Computed properties of Nb3PbC (Cmcm)

This crystal was built from Nb3SiC (Cmcm; itself a constructed crystal) by replacing Si by Pb.

VASP relaxed the cell in r2SCAN, with PBE PAW potentials (C, Nb_sv, Pb_d), a 520 eV cutoff, Gaussian smearing of 0.1 eV. A copy was also relaxed with PBEsol (GPAW) and the machine-learned potential PET-MAD-S 1.6.

Computing times, on virtual CPUs of a shared Intel Xeon server
Method | k-points | One run
r2SCAN (VASP) | 11×11×4 | not given
r2SCAN (GPAW) | 11×11×4 | 13 min on 8 CPUs
PBEsol (GPAW) | 11×11×4 | 5.9 min on 8 CPUs
MS1 (VASP) | 11×11×4 | not given
PET-MAD-S 1.6 | n/a | under 1 s on 1 CPU
One run is the wall time to compute the 10-atom cell from scratch, at fixed geometry with those k-points, plus any analysis of its bands, orbitals and charges, which differs between methods.

The formation energy's elemental references include diamond-cubic C. The density of states is a broadened average over interpolated bands, and can be 20% or more from the value at the Fermi level itself.

data_Nb3PbC
_symmetry_space_group_name_H-M 'Cmcm'
_symmetry_Int_Tables_number 63
_cell_length_a 3.32
_cell_length_b 12.119
_cell_length_c 8.495
_cell_angle_alpha 90
_cell_angle_beta 90
_cell_angle_gamma 90
loop_
_atom_site_label
_atom_site_fract_x
_atom_site_fract_y
_atom_site_fract_z
C1 0 0 0
Pb1 0 0.2622 0.25
Nb1 0 0.0342 0.75
Nb2 0 0.6119 0.0523

Property | r2SCAN | PBEsol | PET-MAD-S 1.6
Formation energy (eV/atom) | −0.283 | −0.272 | −0.304
Volume per atom (Å³) | 17.09 | 16.55 | 16.98
Bulk modulus (GPa) | n/a | n/a | 136
Density of states at E_F (states/eV per atom) | 0.56 | 0.64 | n/a

It has no band gap in r2SCAN, and the states at the Fermi level are mainly Nb d.

At 0 K, PET-MAD-S 1.6 finds no imaginary vibration in a supercell of 80 atoms.